Relaxed structures: amorphous SiO2/HfO2 with an oxide layer of 50% Lu and 50% Zr

Each slab has the added oxide between SiO2 below and HfO2 above. Learned potentials melted, quenched and relaxed it. DFT then relaxed only its middle, for up to 12 steps.

A slab (Hf24Lu4O110Si24Zr4), relaxed in r2SCAN:
166
Lattice="10.5 0 0 0 10.5 0 0 0 29" pbc="T T F"
O 4.05 3.231 5.157
O 6.595 4.036 5.23
O 1.349 4.02 5.41
O 7.47 6.649 5.42
O 6.12 1.372 5.567
O 3.249 5.728 5.64
O 5.039 7.69 5.575
Si 5.555 2.891 5.742
O 9.084 4.483 5.828
O 6.96 9.418 5.777
Si 2.902 4.169 5.89
Si 7.578 5.099 5.994
Si 6.583 7.89 6.056
O 8.576 0.774 6.248
Si 0.034 3.964 6.394
Si 3.808 7.034 6.404
Si 7.029 0.372 6.503
O 2.605 8.134 6.514
O 0.534 10.145 6.746
O 0.008 2.388 6.782
Si 9.966 0.881 7.058
O 5.448 2.96 7.348
Si 1.488 8.949 7.4
O 2.979 3.756 7.481
O 6.995 5.216 7.529
O 0.316 5.029 7.586
O 6.71 7.757 7.681
O 4.504 6.445 7.778
O 0.514 7.755 7.956
O 6.599 0.377 8.127
Si 6.077 6.374 8.248
Si 4.164 3.02 8.305
O 2.411 9.719 8.485
O 9.461 0.794 8.588
Si 0.559 6.25 8.597
O 3.743 1.508 8.714
Si 7.861 1.005 9.076
Si 2.714 0.487 9.479
O 7.753 2.598 9.472
O 1.92 6.179 9.504
O 4.688 3.783 9.633
O 6.427 6.202 9.793
O 1.383 1.305 10.012
O 10.107 6.001 9.96
Lu 8.018 5.119 10.454
O 7.734 0.551 10.652
O 3.393 10.345 10.782
Si 1.076 6.406 10.897
O 5.208 1.687 11.126
O 9.631 2.419 11.115
Si 5.138 3.301 11.13
O 0.842 7.965 11.147
Si 7.959 2.164 11.218
Si 0.342 1.318 11.281
O 6.815 3.545 11.47
O 10.217 10.323 11.466
Si 4.565 0.333 11.789
O 5.652 9.716 11.997
O 4.12 3.955 12.149
O 1.569 5.576 12.144
Si 0.088 8.927 12.216
O 8.506 5.732 12.348
O 9.04 8.31 12.438
O 1.121 1.581 12.669
O 7.898 1.732 12.832
Lu 7.477 9.983 12.863
O 3.904 0.894 13.163
Si 8.521 6.985 13.337
Hf 2.969 5.033 13.482
O 0.909 9.018 13.543
O 4.514 6.146 13.695
O 7.007 7.489 13.72
O 10.491 3.472 14.014
Si 1.09 2.308 14.107
O 2.647 2.992 14.158
Si 3.979 1.975 14.345
O 6.398 0.441 14.524
O 5.243 2.972 14.48
Si 5.583 7.053 14.532
Zr 7.198 2.646 14.553
O 9.574 6.803 14.578
O 4.803 8.449 14.683
O 8.905 9.645 14.875
O 1.756 5.377 15.139
O 8.1 4.342 15.317
Hf 10.167 4.909 15.305
O 0.968 1.48 15.468
Lu 0.311 8.713 15.5
O 3.659 1.148 15.68
O 6.047 6.134 15.785
O 2.462 8.983 16.031
Hf 7.519 10.31 16.043
Hf 4.321 9.762 16.052
O 7.756 1.829 16.247
O 6.343 8.787 16.622
O 0.125 4.193 17.05
Zr 7.116 5.176 17.211
Zr 1.847 1.454 17.32
O 0.635 7.198 17.369
O 5.682 0.524 17.526
Lu 2.005 5.295 17.484
O 0.531 10.136 17.465
O 8.52 6.745 17.642
O 2.861 3.235 17.708
O 3.316 7.051 17.784
O 5.8 3.657 17.898
O 3.209 10.411 17.887
O 8.303 3.617 18.01
O 8.261 10.259 17.974
Zr 1.982 8.648 18.115
Hf 7.135 1.967 18.291
Hf 7.227 8.223 18.332
O 6.169 6.428 18.573
O 0.467 1.808 18.8
Hf 9.909 3.647 19.193
Hf 9.882 10.438 19.214
Hf 4.291 3.297 19.25
O 0.74 5.243 19.301
Hf 9.971 6.855 19.255
Hf 4.654 0.097 19.351
Hf 4.475 7.037 19.388
O 5.701 8.813 19.442
O 0.536 8.691 19.567
O 8.596 1.685 19.747
O 5.763 1.794 19.737
O 3.609 5.165 19.705
O 3.24 1.64 19.797
O 8.583 8.571 19.783
O 3.261 8.72 19.811
O 8.729 5.274 19.854
O 4.522 3.451 21.444
O 9.772 3.452 21.439
O 4.52 6.949 21.438
O 9.769 6.95 21.432
O 4.525 10.454 21.443
O 9.773 10.455 21.437
O 7.241 3.449 21.637
O 1.992 3.452 21.638
O 1.989 6.952 21.627
O 7.24 6.951 21.626
O 7.242 10.45 21.634
O 1.995 10.454 21.637
Hf 3.109 1.703 21.928
Hf 8.358 1.701 21.921
Hf 3.106 5.203 21.922
Hf 8.356 5.201 21.916
Hf 3.106 8.701 21.919
Hf 8.356 8.7 21.914
Hf 5.77 3.45 23.029
Hf 0.517 3.451 23.027
Hf 5.769 6.949 23.022
Hf 0.517 6.951 23.019
Hf 5.77 10.448 23.028
Hf 0.519 10.45 23.024
O 4.472 1.704 23.408
O 6.915 1.698 23.448
O 9.72 1.703 23.399
O 1.661 5.204 23.445
O 4.47 5.204 23.399
O 6.914 5.202 23.443
O 9.719 5.206 23.395
O 1.664 8.698 23.444
O 4.472 8.699 23.394
O 6.915 8.697 23.444
O 9.721 8.702 23.389
O 1.663 1.702 23.451

A slab (Hf24Lu4O110Si24Zr4), relaxed in r2SCAN:
166
Lattice="10.5 0 0 0 10.5 0 0 0 29" pbc="T T F"
O 5.556 5.339 5.262
O 2.915 6.08 5.289
O 3.831 10.454 5.302
O 4.749 7.971 5.383
O 6.627 9.704 5.406
O 1.243 9.675 5.537
O 7.293 3.114 5.814
Si 4.431 6.442 5.768
O 9.223 9.119 5.804
Si 5.069 9.499 5.841
O 1.045 4.351 5.923
O 0.517 7.113 5.921
Si 2.395 0.167 6.1
O 1.891 1.73 6.155
O 9.864 2.401 6.226
Si 1.555 5.878 6.179
Si 6.113 4.17 6.261
Si 0.204 8.68 6.313
Si 7.862 9.688 6.482
Si 0.844 2.901 6.659
O 4.822 3.277 6.733
Si 8.362 2.306 6.792
O 8.015 0.734 6.971
O 4.457 6.346 7.382
O 5.171 9.845 7.441
O 6.718 4.893 7.6
O 2.683 10.059 7.587
O 7.599 8.615 7.697
O 1.917 5.953 7.76
O 0.293 8.938 7.92
Si 4.509 2.993 8.313
O 8.348 3.036 8.263
O 0.941 3.118 8.273
Si 3.371 5.82 8.445
Si 4.021 10.445 8.422
O 3.85 1.557 8.512
Si 7.117 3.914 8.843
O 3.652 4.265 8.862
O 5.868 2.943 9.171
Si 7.377 8.629 9.301
Si 10.461 8.542 9.477
O 3.58 6.839 9.658
O 6.094 7.743 9.809
O 8.882 8.211 9.797
O 4.106 9.555 9.758
Si 0.799 3.067 9.882
O 0.732 7.167 9.867
O 7.077 10.099 9.943
O 7.525 4.699 10.203
O 0.226 4.54 10.34
Si 4.526 8.042 10.287
O 10.399 1.836 10.41
O 0.54 9.757 10.391
O 2.27 2.931 10.54
Si 0.598 5.992 10.958
Si 10.47 0.471 11.335
O 5.135 4.962 11.255
Si 7.4 0.003 11.483
Zr 3.294 4.222 11.574
Si 6.706 4.972 11.599
O 6.944 1.542 11.656
O 2.043 5.811 11.749
O 8.983 10.464 11.713
O 4.183 7.969 11.837
O 9.989 6.5 11.996
O 7.344 6.304 12.372
O 6.738 9.546 12.606
O 0.638 0.753 12.768
O 6.933 3.875 12.756
Si 6.998 2.297 13.083
Si 8.824 6.459 13.091
O 2.581 3.346 13.213
Lu 3.112 7.352 13.444
O 5.605 1.808 13.809
O 4.074 5.279 13.878
O 8.785 7.878 13.913
O 8.291 2.02 13.986
O 9.209 5.24 14.084
Hf 6.673 8.599 14.339
Si 2.882 4.309 14.449
O 1.479 8.329 14.444
Lu 10.191 1.457 14.483
O 4.932 7.703 14.522
O 1.782 5.447 14.818
Zr 10.287 8.502 15.334
Lu 5.487 5.661 15.521
O 0.66 3.061 15.648
Zr 10.442 4.922 15.597
O 9.465 10.293 15.613
Hf 5.155 2.071 15.659
O 3.461 3.359 15.668
O 7.109 7.027 15.714
O 6.575 10.015 15.706
O 6.29 3.611 15.775
O 9.955 6.785 16.386
O 4.083 5.571 17.148
O 3.737 1.302 17.23
O 0.986 8.772 17.232
O 6.342 1.627 17.298
O 9.098 4.704 17.311
Hf 7.768 10.459 17.265
O 1.138 1.296 17.409
O 8.871 1.693 17.39
Zr 2.135 3.048 17.422
O 1.308 4.953 17.412
Hf 7.992 6.653 17.462
O 3.662 8.684 17.454
O 6.638 5.128 17.624
Lu 2.375 6.884 17.595
O 8.613 8.628 17.556
Hf 7.53 3.297 17.759
Hf 2.319 10.217 17.873
O 6.238 7.166 18.69
O 6.15 10.19 18.713
Hf 4.992 1.539 18.914
Hf 5.026 5.181 18.875
Hf 10.189 8.539 18.94
Hf 10.198 1.48 18.956
O 3.597 3.315 19.048
Hf 10.38 5.016 18.985
Hf 4.966 8.594 18.977
O 0.864 3.19 19.105
O 0.88 6.852 19.132
O 6.095 3.274 19.198
O 0.916 10.203 19.339
O 8.869 10.37 19.343
O 8.831 3.306 19.426
O 8.913 6.68 19.352
O 3.678 6.779 19.421
O 3.626 10.399 19.45
O 4.757 1.552 21.044
O 10.007 1.552 21.046
O 4.758 5.053 21.046
O 10.008 5.052 21.048
O 4.758 8.55 21.046
O 10.011 8.547 21.05
O 2.23 1.56 21.239
O 7.479 1.551 21.238
O 2.229 5.062 21.241
O 7.481 5.055 21.242
O 2.23 8.557 21.241
O 7.482 8.551 21.241
Hf 3.345 3.31 21.527
Hf 8.595 3.303 21.528
Hf 3.348 6.809 21.53
Hf 8.599 6.803 21.533
Hf 3.345 10.308 21.527
Hf 8.596 10.302 21.528
Hf 0.76 1.558 22.63
Hf 6.008 1.551 22.628
Hf 0.76 5.059 22.634
Hf 6.01 5.052 22.631
Hf 0.762 8.556 22.634
Hf 6.011 8.551 22.631
O 4.714 3.306 23.002
O 9.964 3.308 23.003
O 4.718 6.804 23.004
O 9.969 6.803 23.009
O 4.713 10.306 23.002
O 9.964 10.308 23.003
O 1.906 3.31 23.054
O 7.155 3.3 23.051
O 1.912 6.81 23.061
O 7.16 6.804 23.058
O 1.906 10.309 23.052
O 7.155 10.302 23.052

A slab (Hf24Lu4O110Si24Zr4), relaxed in r2SCAN:
166
Lattice="10.5 0 0 0 10.5 0 0 0 29" pbc="T T F"
O 7.792 6.409 5.28
O 9.318 0.576 5.393
O 6.5 4.325 5.433
O 5.131 6.697 5.388
O 0.735 9.336 5.417
O 4.4 3.028 5.47
O 9.634 3.344 5.563
O 7.236 1.981 5.718
O 1.735 3.892 5.655
O 2.828 7.731 5.677
O 10.344 5.91 5.771
Si 6.416 5.857 5.854
Si 5.953 2.95 6.034
O 9.013 8.357 6.033
Si 8.843 1.992 6.053
Si 9.833 9.723 6.129
Si 0.259 4.372 6.174
Si 9.035 6.769 6.235
Si 2.049 9.017 6.274
Si 3.193 3.701 6.383
O 2.794 10.474 6.382
Si 3.943 6.858 6.49
O 3.531 5.275 6.864
O 3.059 2.506 7.505
O 6.294 5.914 7.484
O 9.304 1.963 7.622
O 5.747 2.725 7.623
Si 2.815 0.906 7.735
O 4.352 7.884 7.726
O 9.842 10.011 7.729
O 0.318 4.396 7.801
O 8.743 6.346 7.808
O 1.593 8.544 7.757
O 1.346 0.961 8.425
Si 10.226 0.905 8.456
O 3.918 0.04 8.62
Si 7.461 5.685 8.585
O 7.516 4.09 8.902
Si 4.347 8.998 8.936
Si 6.292 2.945 9.098
O 1.637 6.352 9.091
Si 1.02 4.859 9.241
Si 1.712 7.952 9.241
O 6.739 1.453 9.553
O 5.816 9.263 9.581
O 2.256 3.944 9.81
O 4.971 3.428 9.925
O 3.139 8.435 9.911
O 9.918 1.236 9.971
O 7.099 6.435 9.97
O 0.576 8.533 10.221
Si 6.462 0.056 10.392
O 10.386 4.971 10.438
Si 3.483 3.203 10.624
O 8.016 10.152 10.781
O 3.139 1.714 11.056
O 4.598 6.486 11.125
Si 8.981 0.909 11.206
Si 6.157 6.333 11.28
O 5.652 0.366 11.703
O 8.271 2.214 11.791
O 6.447 4.849 12.046
Si 10.261 5.524 11.972
Zr 10.305 8.632 12.022
O 3.759 3.997 12.066
O 9.13 6.811 12.09
O 9.995 0.237 12.303
O 1.066 6.456 12.334
O 6.628 7.43 12.395
Lu 3.212 6.93 12.647
Lu 3.903 0.562 12.674
Si 5.123 4.292 12.882
O 9.649 4.415 12.957
Si 7.992 7.409 13.226
O 3.683 8.965 13.178
O 8.596 8.889 13.373
Zr 8.039 3.232 13.46
O 5.833 3.015 13.617
O 0.762 8.969 13.649
O 4.626 5.499 13.856
Hf 9.597 0.088 14.38
O 8.256 1.535 14.438
O 3.309 1.558 14.645
O 8.028 6.57 14.561
O 5.412 10.443 14.707
O 2.984 7.146 14.9
O 0.556 1.201 14.996
Hf 4.258 8.96 15.14
Lu 0.994 7.892 15.427
Lu 5.245 1.86 15.502
O 8.123 4.046 15.567
O 0.157 5.914 15.766
Zr 4.284 5.771 15.883
O 5.546 7.588 15.921
O 9.739 9.346 15.973
O 2.414 9.599 16.02
O 5.53 4.041 16.085
O 2.732 4.606 16.135
Hf 2.081 1.219 16.166
Zr 8.654 5.984 16.401
Si 6.996 3.843 16.765
Hf 1.076 4.643 17.13
O 3.863 1.923 17.224
O 7.064 2.317 17.345
O 7.957 7.705 17.276
O 0.874 2.663 17.364
O 3.651 7.121 17.538
O 4.532 9.623 17.462
O 7.302 5.113 17.676
O 0.769 8.112 17.696
Hf 6.072 8.387 17.822
Hf 9.24 9.135 17.927
O 9.945 5.54 18.139
Hf 2.682 9.065 18.061
O 1.785 0.31 18.315
O 7.259 9.979 18.39
O 9.54 0.477 18.59
O 4.53 4.562 18.655
O 1.943 5.413 18.805
Hf 4.105 2.697 18.982
Hf 7.654 1.424 19.126
Hf 0.524 1.728 19.183
Hf 3.854 6.253 19.319
Hf 0.458 6.786 19.288
O 5.48 7.601 19.521
O 5.888 2.287 19.736
O 9.233 2.633 19.705
O 2.346 7.873 19.738
O 9.468 8.091 19.673
O 2.261 2.684 19.763
O 0.534 1.349 21.375
O 4.031 1.35 21.375
O 7.532 1.35 21.376
O 0.534 6.6 21.366
O 4.035 6.601 21.366
O 7.536 6.601 21.368
O 0.534 3.876 21.564
O 4.031 3.875 21.562
O 7.533 3.877 21.564
O 0.534 9.127 21.564
O 4.039 9.129 21.563
O 7.537 9.13 21.561
Hf 2.286 8.013 21.847
Hf 5.787 8.013 21.848
Hf 9.284 8.012 21.85
Hf 2.282 2.758 21.857
Hf 5.782 2.761 21.854
Hf 9.282 2.761 21.855
Hf 4.033 5.349 22.95
Hf 0.535 0.096 22.958
Hf 4.037 0.096 22.957
Hf 7.536 0.096 22.958
Hf 0.535 5.348 22.952
Hf 7.534 5.349 22.952
O 2.282 1.389 23.332
O 5.779 1.393 23.33
O 9.286 1.391 23.33
O 2.283 6.641 23.319
O 5.784 6.644 23.322
O 9.287 6.642 23.324
O 2.284 4.199 23.381
O 5.782 4.203 23.376
O 9.283 4.201 23.379
O 2.287 9.447 23.377
O 5.789 9.449 23.379
O 9.282 9.448 23.382

A slab (Hf24Lu4O110Si24Zr4), relaxed in r2SCAN:
166
Lattice="10.5 0 0 0 10.5 0 0 0 29" pbc="T T F"
O 3.676 7.601 5.151
O 3.082 10.198 5.285
O 2.122 2.226 5.448
O 2.661 4.949 5.441
O 5.307 5.463 5.366
O 0.123 4.007 5.643
Si 3.829 6.07 5.748
O 5.762 9.239 5.658
Si 4.127 9.036 5.83
O 0.396 0.261 5.876
O 7.866 4.524 5.9
O 7.292 7.121 5.891
Si 1.979 0.696 6.024
O 8.884 2.026 6.001
Si 1.704 3.715 6.004
O 8.358 9.813 5.955
Si 6.698 5.622 6.247
Si 9.169 3.607 6.325
Si 7.172 8.71 6.324
Si 9.377 0.523 6.453
O 3.804 6.419 7.331
O 4.008 9.13 7.447
O 2.336 0.606 7.618
O 1.901 3.538 7.607
O 6.119 5.39 7.799
O 9.402 3.874 7.91
O 7.287 8.563 7.958
O 9.405 0.626 8.08
O 8.967 6.445 8.194
Si 3.455 10.267 8.442
Si 4.685 5.792 8.522
Si 9.754 5.168 8.815
O 0.86 5.498 8.867
Si 8.414 7.812 8.868
O 4.608 0.813 8.965
Si 2.044 4.359 8.976
O 9.683 8.764 9.002
O 3.632 4.666 9.081
Si 9.723 10.317 9.398
O 4.847 6.748 9.821
O 2.938 9.58 9.823
O 0.647 0.106 10.034
O 1.62 3.417 10.247
O 9.285 4.768 10.305
O 7.74 7.375 10.271
Si 5.028 1.495 10.405
O 8.669 0.284 10.518
O 6.429 2.329 10.581
O 3.987 2.661 10.849
Si 1.903 10.148 10.92
Si 2.473 2.604 11.348
Si 4.403 6.664 11.421
O 5.092 0.379 11.577
O 2.254 1.041 11.649
O 9.88 8.057 11.558
O 9.805 2.428 11.669
Si 9.363 4.029 11.738
O 2.875 6.197 11.666
Si 8.316 7.656 11.744
Si 9.097 0.975 11.924
Si 6.841 2.626 12.142
O 4.692 8.112 12.147
O 1.622 9.11 12.134
O 5.398 5.632 12.169
O 7.794 3.951 12.267
O 7.611 9 12.302
O 7.694 1.316 12.663
Si 0.107 8.943 12.71
O 2.103 3.288 12.808
O 10.268 4.833 12.753
Zr 5.856 9.545 12.791
O 9.967 10.445 12.818
O 8.147 6.581 12.914
Lu 1.645 5.567 13.186
O 5.759 2.899 13.27
Hf 6.369 5.37 13.839
O 10.436 8.043 14.035
Si 1.806 2.641 14.333
O 1.297 1.17 14.617
O 6.337 10.38 14.649
O 6.383 7.254 14.668
O 3.323 2.691 14.948
Zr 8.735 7.159 14.931
Lu 5.263 1.802 15.015
O 8.114 5.134 15.041
O 1.018 3.837 15.086
O 5.077 4.648 15.138
O 2.553 5.97 15.084
O 9.142 2.209 15.578
O 4.043 10.499 15.714
Zr 9.523 4.041 15.933
O 10.276 6.284 16.067
Lu 5.553 8.736 16.108
Lu 7.983 0.577 16.198
Hf 3.432 4.4 16.178
O 8.144 8.667 16.166
O 1.504 9.075 16.211
Zr 2.242 0.366 16.262
Hf 1.619 7.133 16.518
O 6.534 2.222 16.637
O 3.842 7.65 16.925
O 2.532 2.724 17.331
O 2.535 5.522 17.644
O 5.029 4.61 17.735
O 6.322 10.082 17.659
O 8.675 4.119 17.79
O 9.121 10.401 17.925
O 6.318 7.481 17.952
O 2.315 0.249 18.344
Hf 4.672 6.528 18.316
Hf 7.97 8.649 18.282
Hf 6.411 3.178 18.428
O 1.233 7.489 18.55
O 8.922 7.064 18.874
O 4.8 1.99 19.046
Hf 2.518 2.248 19.17
O 7.47 1.66 19.369
O 0.485 2.027 19.439
Hf 2.105 9.08 19.434
Hf 5.722 0.249 19.495
Hf 8.916 5.248 19.452
Hf 9.44 0.858 19.635
Hf 1.991 5.723 19.593
O 3.459 7.148 19.765
O 3.185 4.111 19.885
O 7.179 4.413 19.961
O 0.275 4.737 19.977
O 7.377 9.551 20.023
O 3.999 9.724 20.006
O 0.291 9.712 20.064
O 2.047 0.422 21.668
O 5.547 0.425 21.662
O 9.038 0.424 21.664
O 2.049 5.674 21.672
O 5.551 5.677 21.674
O 9.04 5.675 21.676
O 2.051 3.145 21.861
O 5.548 3.148 21.866
O 9.046 3.148 21.864
O 2.05 8.395 21.863
O 5.553 8.394 21.866
O 9.049 8.395 21.863
Hf 0.299 9.51 22.149
Hf 3.802 9.509 22.147
Hf 7.299 9.511 22.148
Hf 0.3 4.262 22.153
Hf 3.8 4.261 22.154
Hf 7.298 4.265 22.157
Hf 9.046 1.674 23.25
Hf 2.049 1.672 23.251
Hf 5.548 1.671 23.25
Hf 2.05 6.925 23.255
Hf 5.551 6.924 23.26
Hf 9.049 6.925 23.259
O 0.292 0.377 23.62
O 3.801 0.375 23.62
O 7.294 0.378 23.622
O 0.301 5.628 23.627
O 3.8 5.627 23.629
O 7.297 5.628 23.638
O 0.3 2.818 23.673
O 3.797 2.817 23.68
O 7.297 2.82 23.68
O 0.3 8.07 23.678
O 3.8 8.069 23.678
O 7.302 8.073 23.682

A slab (Hf24Lu4O110Si24Zr4), relaxed in r2SCAN:
166
Lattice="10.5 0 0 0 10.5 0 0 0 29" pbc="T T F"
O 2.317 4.683 5.192
O 4.77 3.497 5.385
O 10.159 4.002 5.354
O 4.715 6.122 5.463
O 7.372 3.883 5.744
Si 3.841 4.795 5.784
O 1.594 2.268 5.966
Si 1.159 3.825 5.981
O 6.919 7.622 5.996
O 6.469 1.469 6.218
O 2.811 0.039 6.338
Si 6.066 3.047 6.268
Si 8.874 3.632 6.306
O 8.157 9.908 6.339
Si 5.41 7.195 6.473
O 4.389 8.449 6.541
O 8.982 2.022 6.599
O 9.612 7.793 6.753
Si 7.846 0.887 6.895
Si 8.081 8.376 6.88
Si 2.26 1.358 7.115
Si 3.17 9.232 7.231
O 3.602 4.779 7.383
O 1.856 8.238 7.398
O 1.033 4.197 7.567
O 8.996 4.578 7.628
O 5.712 3.369 7.84
O 3.384 2.216 7.927
Si 0.318 7.854 7.874
O 5.585 6.609 7.988
O 1.217 0.791 8.217
Si 4.162 3.597 8.326
O 7.567 8.204 8.439
O 7.768 0.681 8.48
Si 10.361 4.846 8.481
O 0.245 6.421 8.647
O 3.718 9.927 8.608
O 10.392 9.069 8.85
Si 6.663 7.031 9.111
Si 0.525 10.447 9.399
O 7.251 5.602 9.538
Si 8.319 1.246 9.899
O 3.987 3.804 9.896
O 10.493 4.404 10.028
O 9.887 0.831 10.099
O 8.162 2.83 10.15
Si 3.314 9.86 10.209
O 1.724 10.02 10.422
O 6.081 7.658 10.466
O 7.403 0.423 10.912
O 4.071 0.545 10.991
Zr 7.625 4.497 11.062
O 3.767 8.535 11.128
Si 0.047 5.441 11.331
Si 4.169 3.848 11.507
O 1.093 6.631 11.454
O 9.004 5.845 11.562
Si 5.324 8.255 11.732
O 5.782 3.68 11.775
O 3.525 5.149 12.083
O 3.551 2.597 12.399
O 6.018 9.507 12.376
Si 7.118 0.298 12.481
Si 4.117 1.088 12.512
O 0.31 4.386 12.589
Lu 2.726 6.894 12.713
O 5.067 7.201 12.932
O 5.689 1.234 12.975
O 7.948 1.817 13.032
O 8.313 9.888 13.234
O 7.172 4.93 13.343
O 3.372 0.256 13.686
Hf 6.526 3.03 13.785
Si 0.312 4.928 14.098
O 0.829 0.528 14.309
O 1.593 5.92 14.369
Hf 6.378 6.422 14.401
O 1.984 8.571 14.382
Lu 9.598 1.618 14.55
Si 2.134 10.194 14.633
O 9.655 5.955 14.727
Si 8.18 9.294 14.745
O 7.026 8.208 14.916
O 10.478 3.648 15.023
O 7.975 3.099 15.274
O 4.84 5.687 15.334
O 9.586 8.695 15.273
O 5.545 2.536 15.447
O 7.864 0.212 15.502
Hf 0.595 7.476 15.486
O 7.247 5.641 16.237
O 2.587 10.455 16.218
Zr 8.966 4.572 16.307
Lu 3.801 1.82 16.518
O 1.865 2.922 16.737
Zr 7.226 1.651 16.762
O 9.477 1.694 16.759
O 0.432 6.029 17.005
O 5.503 0.584 17.157
Hf 5.289 5.277 17.198
O 1.158 8.368 17.273
O 3.315 5.997 17.552
O 4.389 3.505 17.767
Hf 1.832 4.697 17.835
O 7.502 3.513 17.866
Hf 0.45 2.11 17.994
O 10.127 3.969 18.046
O 5.792 6.874 18.301
Hf 2.279 9.807 18.278
O 7.539 0.485 18.558
O 3.429 1.021 18.654
O 0.488 0.249 18.777
Zr 0.23 7.291 18.818
O 9.051 5.992 18.93
O 4.013 9.003 18.878
Hf 5.418 0.029 19.047
O 1.911 3.134 19.251
O 9.124 8.558 19.25
Hf 7.424 7.15 19.399
Hf 8.539 3.986 19.454
Lu 3.647 6.936 19.512
O 1.423 5.801 19.616
Hf 9.071 0.086 19.654
O 9.466 2.101 19.719
Hf 3.962 3.114 19.725
O 1.494 8.589 19.85
O 4.295 5.001 19.873
O 5.636 1.845 19.994
O 6.967 5.253 20.028
O 6.518 8.924 19.98
O 2.697 0.082 21.54
O 7.949 0.075 21.548
O 2.695 3.584 21.544
O 7.946 3.581 21.547
O 2.691 7.091 21.542
O 7.943 7.08 21.546
O 0.172 0.083 21.735
O 5.423 0.082 21.741
O 0.17 3.584 21.736
O 5.423 3.582 21.741
O 0.167 7.085 21.736
O 5.418 7.082 21.738
Hf 1.288 1.833 22.025
Hf 6.538 1.831 22.034
Hf 1.284 5.336 22.027
Hf 6.535 5.334 22.032
Hf 1.287 8.834 22.024
Hf 6.536 8.832 22.031
Hf 3.951 0.081 23.126
Hf 9.206 0.079 23.127
Hf 3.951 3.581 23.128
Hf 9.203 3.581 23.129
Hf 3.948 7.083 23.127
Hf 9.201 7.082 23.128
O 2.659 1.835 23.497
O 7.912 1.834 23.503
O 10.352 1.831 23.549
O 2.655 5.338 23.497
O 7.909 5.334 23.502
O 2.658 8.838 23.498
O 7.909 8.831 23.504
O 5.099 1.831 23.554
O 5.096 5.333 23.554
O 10.349 5.333 23.551
O 5.099 8.83 23.554
O 10.351 8.832 23.551
